Relaxed structures from a DFT study of Mo (Im-3m); in shear on (123) along [-1-11]

They can include metastable forms, forms that only their symmetry keeps from distorting, and reference structures, such as a clean host or a free molecule. Many lattices were held, and may come from another functional.

The crystal (Mo), relaxed in r2SCAN with its shear strain held at 1.4% and its other strains free:
{"group": "P-1", "cell": {"a": 2.714, "b": 2.729, "c": 2.735, "alpha": 109.69, "beta": 109.61, "gamma": 108.79}, "sites": [["Mo", "1a", 0, 0, 0]]}

The crystal (Mo), relaxed in r2SCAN with its shear strain held at 3.5% and its other strains free:
{"group": "P-1", "cell": {"a": 2.694, "b": 2.727, "c": 2.743, "alpha": 110.01, "beta": 109.86, "gamma": 107.74}, "sites": [["Mo", "1a", 0, 0, 0]]}

The crystal (Mo), relaxed in r2SCAN with its shear strain held at 7% and its other strains free:
{"group": "P-1", "cell": {"a": 2.666, "b": 2.719, "c": 2.758, "alpha": 110.49, "beta": 110.33, "gamma": 105.88}, "sites": [["Mo", "1a", 0, 0, 0]]}

The crystal (Mo), relaxed in r2SCAN with its shear strain held at 10.5% and its other strains free:
{"group": "P-1", "cell": {"a": 2.645, "b": 2.707, "c": 2.775, "alpha": 110.91, "beta": 110.89, "gamma": 103.94}, "sites": [["Mo", "1a", 0, 0, 0]]}

The crystal (Mo), relaxed in r2SCAN with its shear strain held at 14% and its other strains free:
{"group": "P-1", "cell": {"a": 2.631, "b": 2.692, "c": 2.791, "alpha": 111.27, "beta": 111.51, "gamma": 101.94}, "sites": [["Mo", "1a", 0, 0, 0]]}

The crystal (Mo), relaxed in r2SCAN with its shear strain held at 21% and its other strains free:
{"group": "P-1", "cell": {"a": 2.622, "b": 2.658, "c": 2.822, "alpha": 111.92, "beta": 112.81, "gamma": 97.83}, "sites": [["Mo", "1a", 0, 0, 0]]}

The crystal (Mo), relaxed in r2SCAN with its shear strain held at 19.25% and its other strains free:
{"group": "P-1", "cell": {"a": 2.622, "b": 2.667, "c": 2.814, "alpha": 111.76, "beta": 112.48, "gamma": 98.87}, "sites": [["Mo", "1a", 0, 0, 0]]}

The crystal (Mo), relaxed in r2SCAN with its shear strain held at 17.5% and its other strains free:
{"group": "P-1", "cell": {"a": 2.623, "b": 2.676, "c": 2.807, "alpha": 111.61, "beta": 112.16, "gamma": 99.9}, "sites": [["Mo", "1a", 0, 0, 0]]}

The crystal (Mo), relaxed in PBEsol with its shear strain held at 1.4% and its other strains free:
{"group": "P-1", "cell": {"a": 2.696, "b": 2.711, "c": 2.716, "alpha": 109.69, "beta": 109.63, "gamma": 108.79}, "sites": [["Mo", "1a", 0, 0, 0]]}

The crystal (Mo), relaxed in PBEsol with its shear strain held at 3.5% and its other strains free:
{"group": "P-1", "cell": {"a": 2.677, "b": 2.71, "c": 2.724, "alpha": 110.01, "beta": 109.88, "gamma": 107.74}, "sites": [["Mo", "1a", 0, 0, 0]]}

The crystal (Mo), relaxed in PBEsol with its shear strain held at 7% and its other strains free:
{"group": "P-1", "cell": {"a": 2.649, "b": 2.702, "c": 2.738, "alpha": 110.49, "beta": 110.36, "gamma": 105.89}, "sites": [["Mo", "1a", 0, 0, 0]]}

The crystal (Mo), relaxed in PBEsol with its shear strain held at 10.5% and its other strains free:
{"group": "P-1", "cell": {"a": 2.629, "b": 2.692, "c": 2.754, "alpha": 110.94, "beta": 110.93, "gamma": 103.96}, "sites": [["Mo", "1a", 0, 0, 0]]}

The crystal (Mo), relaxed in PBEsol with its shear strain held at 14% and its other strains free:
{"group": "P-1", "cell": {"a": 2.616, "b": 2.679, "c": 2.77, "alpha": 111.34, "beta": 111.57, "gamma": 101.96}, "sites": [["Mo", "1a", 0, 0, 0]]}

The crystal (Mo), relaxed in PBEsol with its shear strain held at 21% and its other strains free:
{"group": "P-1", "cell": {"a": 2.607, "b": 2.649, "c": 2.801, "alpha": 112.17, "beta": 112.94, "gamma": 97.85}, "sites": [["Mo", "1a", 0, 0, 0]]}

The crystal (Mo), relaxed in PBEsol with its shear strain held at 19.25% and its other strains free:
{"group": "P-1", "cell": {"a": 2.608, "b": 2.655, "c": 2.794, "alpha": 111.93, "beta": 112.61, "gamma": 98.88}, "sites": [["Mo", "1a", 0, 0, 0]]}

The crystal (Mo), relaxed in PBEsol with its shear strain held at 17.5% and its other strains free:
{"group": "P-1", "cell": {"a": 2.609, "b": 2.663, "c": 2.786, "alpha": 111.74, "beta": 112.26, "gamma": 99.91}, "sites": [["Mo", "1a", 0, 0, 0]]}

The crystal (Mo), relaxed in RPBE with its shear strain held at 1.4% and its other strains free:
{"group": "P-1", "cell": {"a": 2.735, "b": 2.75, "c": 2.755, "alpha": 109.69, "beta": 109.62, "gamma": 108.79}, "sites": [["Mo", "1a", 0, 0, 0]]}

The crystal (Mo), relaxed in RPBE with its shear strain held at 3.5% and its other strains free:
{"group": "P-1", "cell": {"a": 2.715, "b": 2.749, "c": 2.764, "alpha": 110.01, "beta": 109.88, "gamma": 107.73}, "sites": [["Mo", "1a", 0, 0, 0]]}

The crystal (Mo), relaxed in RPBE with its shear strain held at 7% and its other strains free:
{"group": "P-1", "cell": {"a": 2.688, "b": 2.742, "c": 2.778, "alpha": 110.5, "beta": 110.36, "gamma": 105.89}, "sites": [["Mo", "1a", 0, 0, 0]]}

The crystal (Mo), relaxed in RPBE with its shear strain held at 10.5% and its other strains free:
{"group": "P-1", "cell": {"a": 2.667, "b": 2.731, "c": 2.794, "alpha": 110.95, "beta": 110.93, "gamma": 103.95}, "sites": [["Mo", "1a", 0, 0, 0]]}

The crystal (Mo), relaxed in RPBE with its shear strain held at 14% and its other strains free:
{"group": "P-1", "cell": {"a": 2.654, "b": 2.717, "c": 2.811, "alpha": 111.34, "beta": 111.58, "gamma": 101.95}, "sites": [["Mo", "1a", 0, 0, 0]]}

The crystal (Mo), relaxed in RPBE with its shear strain held at 21% and its other strains free:
{"group": "P-1", "cell": {"a": 2.645, "b": 2.687, "c": 2.843, "alpha": 112.14, "beta": 112.93, "gamma": 97.85}, "sites": [["Mo", "1a", 0, 0, 0]]}

The crystal (Mo), relaxed in RPBE with its shear strain held at 19.25% and its other strains free:
{"group": "P-1", "cell": {"a": 2.646, "b": 2.694, "c": 2.835, "alpha": 111.92, "beta": 112.6, "gamma": 98.88}, "sites": [["Mo", "1a", 0, 0, 0]]}

The crystal (Mo), relaxed in RPBE with its shear strain held at 17.5% and its other strains free:
{"group": "P-1", "cell": {"a": 2.647, "b": 2.702, "c": 2.827, "alpha": 111.73, "beta": 112.25, "gamma": 99.91}, "sites": [["Mo", "1a", 0, 0, 0]]}
